Relaxed structures from a DFT study of these cases:
- Ni (Fm-3m)
- pseudomorphic Ni on Rh(111)

They can include metastable forms and reference structures, such as a clean host or a free molecule. Learned potentials proposed many of the starting structures, and made any amorphous part.

Whole layers (NiRh8, net moment 1.2 μB), relaxed in r2SCAN+rVV10 with the first 2 atoms held:
9
Lattice="2.6787 0 0 1.3393 2.3198 0 0 0 37.3" pbc="T T F"
Rh 1.339 0.773 2
Rh 2.679 1.547 4.187
Rh 0 0 6.354
Rh 1.339 0.773 8.552
Rh 2.679 1.546 10.741
Rh 0 0 12.927
Rh 1.339 0.773 15.112
Rh 2.679 1.546 17.314
Ni 0 0 19.331

Whole layers (NiRh8, net moment 2.1 μB), relaxed in r2SCAN+rVV10 with the first 2 atoms held:
9
Lattice="2.6787 0 0 1.3393 2.3198 0 0 0 37.3" pbc="T T F"
Rh 1.339 0.773 2
Rh 2.679 1.547 4.187
Rh 0 0 6.355
Rh 1.339 0.773 8.552
Rh 2.679 1.547 10.741
Rh 0 0 12.927
Rh 1.339 0.773 15.111
Rh 2.679 1.547 17.312
Ni 1.339 0.773 19.328

Whole layers (NiRh8, net moment 0.9 μB), relaxed in PBEsol with the first 2 atoms held:
9
Lattice="2.673 0 0 1.3365 2.3149 0 0 0 37.2213" pbc="T T F"
Rh 1.337 0.772 1.996
Rh 2.673 1.543 4.178
Rh 0 0 6.34
Rh 1.337 0.772 8.532
Rh 2.673 1.543 10.715
Rh 0 0 12.901
Rh 1.337 0.772 15.083
Rh 2.673 1.543 17.259
Ni 0 0 19.255

Whole layers (NiRh8, net moment 0.9 μB), relaxed in rev-vdW-DF2 with the first 2 atoms held:
9
Lattice="2.6953 0 0 1.3476 2.3342 0 0 0 37.5313" pbc="T T F"
Rh 1.348 0.778 2.012
Rh 2.695 1.556 4.213
Rh 0 0 6.393
Rh 1.348 0.778 8.604
Rh 2.695 1.556 10.805
Rh 0 0 13.008
Rh 1.348 0.778 15.208
Rh 2.695 1.556 17.404
Ni 0 0 19.423

Whole layers (NiRh8, net moment 1.1 μB), relaxed in RPBE with the first 2 atoms held:
9
Lattice="2.725 0 0 1.3625 2.36 0 0 0 37.946" pbc="T T F"
Rh 1.363 0.787 2.035
Rh 2.725 1.573 4.26
Rh 0 0 6.461
Rh 1.363 0.787 8.697
Rh 2.725 1.573 10.923
Rh 0 0 13.15
Rh 1.363 0.787 15.373
Rh 2.725 1.573 17.598
Ni 0 0 19.648

Whole layers (Ni2Rh8, net moment 2.3 μB), relaxed in r2SCAN+rVV10 with the first 2 atoms held:
10
Lattice="2.6787 0 0 1.3393 2.3198 0 0 0 37.3" pbc="T T F"
Rh 1.339 0.773 2
Rh 2.679 1.547 4.187
Rh 0 0 6.354
Rh 1.339 0.773 8.553
Rh 2.679 1.547 10.74
Rh 0 0 12.927
Rh 1.339 0.773 15.107
Rh 2.679 1.547 17.312
Ni 0 0 19.357
Ni 1.339 0.773 21.218

Whole layers (Ni2Rh8, net moment 2.4 μB), relaxed in r2SCAN+rVV10 with the first 2 atoms held:
10
Lattice="2.6787 0 0 1.3393 2.3198 0 0 0 37.3" pbc="T T F"
Rh 1.339 0.773 2
Rh 2.679 1.547 4.187
Rh 2.678 0 6.355
Rh 1.339 0.773 8.553
Rh 2.678 1.547 10.741
Rh 2.678 0 12.928
Rh 1.338 0.773 15.107
Rh 2.677 1.547 17.324
Ni 2.677 0 19.347
Ni 2.677 1.546 21.219

Whole layers (Ni2Rh8, net moment 1.5 μB), relaxed in PBEsol with the first 2 atoms held:
10
Lattice="2.673 0 0 1.3365 2.3149 0 0 0 37.2213" pbc="T T F"
Rh 1.337 0.772 1.996
Rh 2.673 1.543 4.178
Rh 0 0 6.339
Rh 1.337 0.771 8.532
Rh 2.674 1.543 10.714
Rh 0.001 0 12.899
Rh 1.337 0.771 15.077
Rh 2.674 1.543 17.26
Ni 0.001 0 19.295
Ni 1.337 0.771 21.133

Whole layers (Ni2Rh8, net moment 1.5 μB), relaxed in rev-vdW-DF2 with the first 2 atoms held:
10
Lattice="2.6953 0 0 1.3476 2.3342 0 0 0 37.5313" pbc="T T F"
Rh 1.348 0.778 2.012
Rh 2.695 1.556 4.213
Rh 0 0 6.392
Rh 1.348 0.778 8.604
Rh 2.695 1.556 10.804
Rh 0 0 13.007
Rh 1.348 0.778 15.203
Rh 2.695 1.556 17.407
Ni 0 0 19.459
Ni 1.348 0.778 21.319

Whole layers (Ni2Rh8, net moment 1.7 μB), relaxed in RPBE with the first 2 atoms held:
10
Lattice="2.725 0 0 1.3625 2.36 0 0 0 37.946" pbc="T T F"
Rh 1.363 0.787 2.035
Rh 2.725 1.573 4.26
Rh 0 0 6.461
Rh 1.362 0.787 8.697
Rh 2.725 1.573 10.922
Rh 0 0 13.149
Rh 1.362 0.787 15.368
Rh 2.725 1.573 17.6
Ni 0 0 19.687
Ni 1.362 0.787 21.589

Whole layers (Ni3Rh8, net moment 3.2 μB), relaxed in r2SCAN+rVV10 with the first 2 atoms held:
11
Lattice="2.6787 0 0 1.3393 2.3198 0 0 0 37.3" pbc="T T F"
Rh 1.339 0.773 2
Rh 2.679 1.547 4.187
Rh 0 0 6.354
Rh 1.339 0.773 8.552
Rh 2.679 1.547 10.74
Rh 0 0 12.928
Rh 1.339 0.774 15.108
Rh 2.679 1.547 17.305
Ni 0 0.001 19.353
Ni 1.34 0.774 21.258
Ni 2.679 1.547 23.119

Whole layers (Ni3Rh8, net moment 3.1 μB), relaxed in r2SCAN+rVV10 with the first 2 atoms held:
11
Lattice="2.6787 0 0 1.3393 2.3198 0 0 0 37.3" pbc="T T F"
Rh 1.339 0.773 2
Rh 2.679 1.547 4.187
Rh 0 0 6.354
Rh 1.339 0.773 8.552
Rh 2.679 1.546 10.74
Rh 0 0 12.927
Rh 1.339 0.773 15.105
Rh 2.679 1.546 17.31
Ni 0 0 19.353
Ni 1.339 0.773 21.253
Ni 0 0 23.118

Whole layers (Ni3Rh8, net moment 2.2 μB), relaxed in PBEsol with the first 2 atoms held:
11
Lattice="2.673 0 0 1.3365 2.3149 0 0 0 37.2213" pbc="T T F"
Rh 1.337 0.772 1.996
Rh 2.673 1.543 4.178
Rh 0 0 6.339
Rh 1.337 0.772 8.532
Rh 2.673 1.543 10.715
Rh 0 0 12.899
Rh 1.337 0.772 15.077
Rh 2.673 1.543 17.258
Ni 0 0 19.298
Ni 1.337 0.772 21.188
Ni 2.673 1.543 23.028

Whole layers (Ni3Rh8, net moment 2.2 μB), relaxed in rev-vdW-DF2 with the first 2 atoms held:
11
Lattice="2.6953 0 0 1.3476 2.3342 0 0 0 37.5313" pbc="T T F"
Rh 1.348 0.778 2.012
Rh 2.695 1.556 4.213
Rh 0 0 6.392
Rh 1.348 0.778 8.603
Rh 2.695 1.556 10.804
Rh 0 0 13.007
Rh 1.348 0.778 15.202
Rh 2.695 1.556 17.402
Ni 0 0 19.461
Ni 1.348 0.778 21.368
Ni 2.695 1.556 23.231

Whole layers (Ni3Rh8, net moment 2.4 μB), relaxed in RPBE with the first 2 atoms held:
11
Lattice="2.725 0 0 1.3625 2.36 0 0 0 37.946" pbc="T T F"
Rh 1.363 0.787 2.035
Rh 2.725 1.573 4.26
Rh 0 0 6.46
Rh 1.363 0.787 8.697
Rh 2.725 1.573 10.922
Rh 0 0 13.149
Rh 1.363 0.787 15.368
Rh 2.725 1.574 17.594
Ni 0 0 19.69
Ni 1.363 0.787 21.643
Ni 2.725 1.574 23.546

Whole layers (NiRh8, net moment 1.2 μB), relaxed in r2SCAN+rVV10 with the first 2 atoms held:
9
Lattice="2.6787 0 0 1.3393 2.3198 0 0 0 37.3" pbc="T T F"
Rh 1.339 0.773 2
Rh 2.679 1.547 4.187
Rh 1.339 2.319 6.356
Rh 1.339 0.772 8.553
Rh 2.679 1.544 10.741
Rh 1.339 2.317 12.921
Rh 1.339 0.77 15.115
Ni 2.679 1.544 17.188
Rh 1.339 2.317 19.173

Whole layers (NiRh8, net moment 1.7 μB), relaxed in r2SCAN+rVV10 with the first 2 atoms held:
9
Lattice="2.6787 0 0 1.3393 2.3198 0 0 0 37.3" pbc="T T F"
Rh 1.339 0.773 2
Rh 2.679 1.547 4.187
Rh 0 0 6.356
Rh 1.339 0.773 8.552
Rh 2.678 1.547 10.741
Rh 2.678 0 12.922
Rh 1.339 0.774 15.112
Ni 2.678 1.547 17.185
Rh 1.339 0.774 19.16

Whole layers (NiRh8, net moment 1.2 μB), relaxed in PBEsol with the first 2 atoms held:
9
Lattice="2.673 0 0 1.3365 2.3149 0 0 0 37.2213" pbc="T T F"
Rh 1.337 0.772 1.996
Rh 2.673 1.543 4.178
Rh 0 0 6.341
Rh 1.337 0.771 8.532
Rh 2.673 1.543 10.716
Rh 1.337 2.314 12.896
Rh 1.337 0.771 15.079
Ni 2.673 1.542 17.116
Rh 1.336 2.314 19.102

Whole layers (NiRh8, net moment 1.3 μB), relaxed in rev-vdW-DF2 with the first 2 atoms held:
9
Lattice="2.6953 0 0 1.3476 2.3342 0 0 0 37.5313" pbc="T T F"
Rh 1.348 0.778 2.012
Rh 2.695 1.556 4.213
Rh 2.695 0.001 6.393
Rh 1.348 0.779 8.603
Rh 2.695 1.558 10.806
Rh 2.695 0.002 13.003
Rh 1.348 0.781 15.205
Ni 2.695 1.559 17.263
Rh 2.695 0.003 19.267

Whole layers (NiRh8, net moment 1.5 μB), relaxed in RPBE with the first 2 atoms held:
9
Lattice="2.725 0 0 1.3625 2.36 0 0 0 37.946" pbc="T T F"
Rh 1.363 0.787 2.035
Rh 2.725 1.573 4.26
Rh 1.362 2.36 6.461
Rh 1.362 0.786 8.697
Rh 2.725 1.572 10.924
Rh 1.362 2.358 13.144
Rh 1.362 0.785 15.371
Ni 2.725 1.572 17.474
Rh 1.362 2.358 19.509
